Relaxed surfaces of CsLuCdTe3 (Cmcm)

Miller indices refer to the conventional cell with roughly a = 4.4 Å, b = 16.8 Å, c = 11.7 Å. A slab's termination, or an adsorbate's site, needn't be the most stable one. Unless it was free, the lattice is the bulk crystal's, which may come from another functional.

A (100) slab (10 Cd, 10 Cs, 10 Lu and 30 Te atoms), relaxed in r2SCAN+rVV10 with the first 12 atoms held:
60
Lattice="11.6623 0 0 0 16.7383 0 0 0 25.2564" pbc="T T F"
Lu 0 0 12.628
Lu 5.831 0 12.628
Te 2.916 1.063 12.628
Cs 8.747 4.196 12.628
Te 0.488 6.312 12.628
Te 5.343 6.312 12.628
Cd 2.916 7.663 12.628
Cd 8.747 9.075 12.628
Te 6.319 10.426 12.628
Te 11.174 10.426 12.628
Cs 2.916 12.542 12.628
Te 8.747 15.675 12.628
Te 2.916 0.49 7.798
Cs 8.747 4.721 7.758
Cs 2.916 12.017 7.758
Te 8.747 16.248 7.798
Te 0.444 6.225 8.236
Te 5.387 6.225 8.236
Te 6.275 10.513 8.236
Te 11.218 10.513 8.236
Cd 2.916 7.287 8.341
Cd 8.747 9.451 8.341
Lu 0 0 8.601
Lu 5.831 0 8.601
Cs 2.916 4.18 10.331
Te 8.747 7.352 10.348
Lu 0 8.369 10.309
Lu 5.831 8.369 10.309
Te 2.916 9.387 10.348
Cs 8.747 12.558 10.331
Cd 8.747 0.698 10.374
Cd 2.916 16.041 10.374
Te 6.311 2.116 10.467
Te 11.182 2.116 10.467
Te 0.48 14.623 10.467
Te 5.351 14.623 10.467
Te 6.311 2.116 14.789
Te 11.182 2.116 14.789
Te 0.48 14.623 14.789
Te 5.351 14.623 14.789
Cd 8.747 0.698 14.883
Cs 2.916 4.18 14.926
Te 8.747 7.352 14.908
Lu 0 8.369 14.947
Lu 5.831 8.369 14.947
Te 2.916 9.387 14.908
Cs 8.747 12.558 14.926
Cd 2.916 16.041 14.883
Lu 0 0 16.655
Lu 5.831 0 16.655
Cd 2.916 7.287 16.916
Cd 8.747 9.451 16.916
Te 0.444 6.225 17.021
Te 5.387 6.225 17.021
Te 6.275 10.513 17.021
Te 11.218 10.513 17.021
Te 2.916 0.49 17.458
Cs 8.747 4.721 17.499
Cs 2.916 12.017 17.499
Te 8.747 16.248 17.458

A (100) slab (16 Cd, 16 Cs, 16 Lu and 48 Te atoms), relaxed in r2SCAN+rVV10 with the first 24 atoms held:
96
Lattice="11.6623 0 0 0 16.7383 0 0 0 31.9137" pbc="T T F"
Cd 8.747 0.706 14.847
Te 6.319 2.057 14.847
Te 11.174 2.057 14.847
Cs 2.916 4.173 14.847
Te 8.747 7.306 14.847
Lu 0 8.369 14.847
Lu 5.831 8.369 14.847
Te 2.916 9.432 14.847
Cs 8.747 12.566 14.847
Te 0.488 14.681 14.847
Te 5.343 14.681 14.847
Cd 2.916 16.032 14.847
Lu 0 0 17.066
Lu 5.831 0 17.066
Te 2.916 1.063 17.066
Cs 8.747 4.196 17.066
Te 0.488 6.312 17.066
Te 5.343 6.312 17.066
Cd 2.916 7.663 17.066
Cd 8.747 9.075 17.066
Te 6.319 10.426 17.066
Te 11.174 10.426 17.066
Cs 2.916 12.542 17.066
Te 8.747 15.675 17.066
Te 2.916 0.458 7.799
Te 8.747 16.28 7.799
Cs 8.747 4.454 7.931
Cs 2.916 12.284 7.931
Te 0.425 6.204 8.295
Te 5.407 6.204 8.295
Te 6.256 10.535 8.295
Te 11.238 10.535 8.295
Cd 2.916 7.209 8.37
Cd 8.747 9.529 8.37
Lu 0 0 8.64
Lu 5.831 0 8.64
Cs 2.916 4.025 10.264
Te 8.747 7.369 10.315
Lu 0 8.369 10.289
Lu 5.831 8.369 10.289
Te 2.916 9.369 10.315
Cs 8.747 12.713 10.264
Cd 8.747 0.728 10.391
Cd 2.916 16.011 10.391
Te 6.308 2.125 10.481
Te 11.186 2.125 10.481
Te 0.477 14.613 10.481
Te 5.354 14.613 10.481
Te 2.916 1.038 12.598
Cs 8.747 4.341 12.617
Cd 2.916 7.659 12.578
Cd 8.747 9.079 12.578
Cs 2.916 12.397 12.617
Te 8.747 15.701 12.598
Te 0.492 6.317 12.684
Te 5.339 6.317 12.684
Te 6.323 10.422 12.684
Te 11.171 10.422 12.684
Lu 0 0 12.766
Lu 5.831 0 12.766
Lu 0 8.369 19.147
Lu 5.831 8.369 19.147
Te 6.323 2.053 19.23
Te 11.171 2.053 19.23
Te 0.492 14.686 19.23
Te 5.339 14.686 19.23
Cd 8.747 0.71 19.335
Cs 2.916 4.028 19.297
Te 8.747 7.332 19.316
Te 2.916 9.407 19.316
Cs 8.747 12.71 19.297
Cd 2.916 16.028 19.335
Te 0.477 6.244 21.433
Te 5.354 6.244 21.433
Te 6.308 10.494 21.433
Te 11.186 10.494 21.433
Cd 2.916 7.642 21.523
Cd 8.747 9.097 21.523
Lu 0 0 21.625
Lu 5.831 0 21.625
Te 2.916 1 21.599
Te 8.747 15.738 21.599
Cs 8.747 4.344 21.65
Cs 2.916 12.395 21.65
Lu 0 8.369 23.274
Lu 5.831 8.369 23.274
Cd 8.747 1.16 23.544
Cd 2.916 15.578 23.544
Te 6.256 2.166 23.619
Te 11.238 2.166 23.619
Te 0.425 14.573 23.619
Te 5.407 14.573 23.619
Cs 2.916 3.915 23.983
Cs 8.747 12.823 23.983
Te 8.747 7.911 24.115
Te 2.916 8.827 24.115
